Relaxed surfaces of BaNi2As2 (I4/mmm)

Miller indices refer to the conventional cell with roughly a = 4.1 Å, c = 12.0 Å. A slab's termination, or an adsorbate's site, needn't be the most stable one. Unless it was free, the lattice is the bulk crystal's, which may come from another functional.

A (103) slab (12 As, 6 Ba and 12 Ni atoms), relaxed in r2SCAN with the first 10 atoms held:
30
Lattice="4.098 0 0 -2.049 8.5795 0 0 0 31.5234" pbc="T T F"
Ni 0 4.795 13.618
As 0 2.544 14.243
Ba 0 8.351 14.332
As 2.049 5.578 14.422
Ni 2.049 3.327 15.047
Ni 0 1.859 16.476
As 2.049 8.187 17.101
Ba 0 5.414 17.191
As 2.049 2.642 17.281
Ni 2.049 0.391 17.906
Ni 2.049 2.158 8.436
As 0 3.087 8.527
Ba 2.049 5.851 8.713
As 0 8.463 8.68
Ni 0 0.839 9.227
Ni 0 7.632 10.91
As 0 5.393 11.365
Ba 2.049 2.699 11.487
As 2.049 8.53 11.473
Ni 2.049 6.262 12.148
Ni 2.049 7.503 19.375
Ba 0 2.487 20.036
As 2.049 5.235 20.051
As 0 8.372 20.159
Ni 0 6.133 20.613
Ni 2.049 4.346 22.296
As 0 5.302 22.843
Ba 2.049 7.914 22.811
As 2.049 2.098 22.996
Ni 0 3.028 23.087

A (001) slab (12 As, 6 Ba and 12 Ni atoms), relaxed in r2SCAN:
30
Lattice="5.7955 0 0 0 5.7955 0 0 0 33.7554" pbc="T T F"
Ba 0 0 8.317
As 2.898 0 9.738
As 0 2.898 9.741
Ni 1.475 1.474 10.889
Ni 4.32 1.474 10.889
Ni 1.475 4.321 10.889
Ni 4.32 4.321 10.889
As 0 0 11.94
As 2.898 2.898 12.099
Ba 2.898 0 13.889
Ba 0 2.898 13.884
As 0 0 15.736
As 2.898 2.898 15.766
Ni 1.44 1.449 16.878
Ni 4.356 1.449 16.878
Ni 1.44 4.347 16.878
Ni 4.356 4.347 16.878
As 2.898 0 17.99
As 0 2.898 18.02
Ba 0 0 19.871
Ba 2.898 2.898 19.866
As 2.898 0 21.657
As 0 2.898 21.815
Ni 1.475 1.424 22.866
Ni 4.32 1.424 22.866
Ni 1.475 4.372 22.866
Ni 4.32 4.372 22.866
As 0 0 24.014
As 2.898 2.898 24.017
Ba 0 2.898 25.438

A (105) slab (24 As, 12 Ba and 24 Ni atoms), relaxed in r2SCAN with the first 22 atoms held:
60
Lattice="8.196 0 0 -2.049 11.8652 0 0 0 28.2029" pbc="T T F"
Ba 2.049 4.788 12.034
Ba 6.147 4.788 12.034
As 0 7.501 12.615
As 4.098 7.501 12.615
Ni 0 9.836 12.551
Ni 4.098 9.836 12.551
As 2.049 10.403 13.521
As 6.147 10.403 13.521
Ni 2.049 8.067 13.585
Ni 6.147 8.067 13.585
Ba 2.049 1.25 14.101
Ba 6.147 1.25 14.101
Ni 0 6.298 14.618
Ni 4.098 6.298 14.618
As 0 3.962 14.682
As 4.098 3.962 14.682
As 2.049 6.864 15.588
As 6.147 6.864 15.588
Ni 2.049 4.529 15.652
Ni 6.147 4.529 15.652
Ba 0 9.577 16.169
Ba 4.098 9.577 16.169
Ba 0 0.354 8.199
As 2.067 2.675 8.79
As 6.127 2.674 8.785
Ni 2.051 4.941 8.891
Ni 6.144 4.94 8.886
As 0.001 5.822 9.153
As 4.096 5.823 9.153
Ni -0.002 3.517 9.438
Ni 4.098 3.512 9.471
Ba 2.047 8.362 10.075
Ba 6.148 8.294 10.168
As -0.021 10.887 10.446
As 4.117 10.887 10.445
Ni 2.088 1.296 10.697
Ni 6.108 1.297 10.693
As -0.001 2.09 11.368
As 4.098 2.123 11.449
Ni 2.048 11.572 11.449
Ni 6.146 11.584 11.476
Ni 0.001 2.781 16.727
As 0.001 0.41 16.835
As 4.098 0.377 16.754
Ni 4.099 2.793 16.754
Ni 2.088 1.202 17.51
Ni 6.108 1.203 17.506
As 2.03 3.478 17.758
As 6.168 3.478 17.757
Ba 0 6.071 18.035
Ba 4.1 6.002 18.128
Ni 2.049 10.853 18.732
Ni 6.149 10.848 18.765
As 6.146 8.543 19.05
As 2.051 8.542 19.05
Ni 0.003 9.425 19.317
Ni 4.096 9.424 19.312
As 0.02 11.691 19.418
As 4.08 11.69 19.412
Ba 0 2.145 20.004

A (102) slab (14 As, 7 Ba and 14 Ni atoms), relaxed in r2SCAN with the first 13 atoms held:
35
Lattice="4.098 0 0 0 14.5073 0 0 0 27.2127" pbc="T T F"
Ba 2.049 1.466 11.916
Ni 2.049 5.092 11.916
Ni 2.049 12.346 11.916
As 0 13.273 12.55
As 2.049 10.262 12.972
Ni 0 3.935 13.606
Ba 0 7.562 13.606
Ni 0 11.188 13.606
As 2.049 4.861 14.241
As 0 1.851 14.663
Ni 2.049 2.777 15.297
Ni 2.049 10.031 15.297
Ba 2.049 13.658 15.297
As 0 6.683 7.901
Ba 2.049 3.978 8.552
Ni 2.049 7.147 8.746
As 0 1.216 9.022
Ni 2.049 0.273 9.081
As 2.049 12.575 9.619
Ba 0 9.966 10.097
Ni 0 13.614 10.148
Ni 0 6.368 10.212
As 2.049 7.23 10.99
As 0 4.203 11.256
As 0 10.92 15.957
As 2.049 7.893 16.223
Ni 0 8.755 17
Ni 0 1.509 17.064
Ba 0 5.157 17.116
As 2.049 2.548 17.593
Ni 2.049 0.343 18.132
As 0 13.908 18.191
Ni 2.049 7.977 18.467
Ba 2.049 11.146 18.66
As 0 8.441 19.312
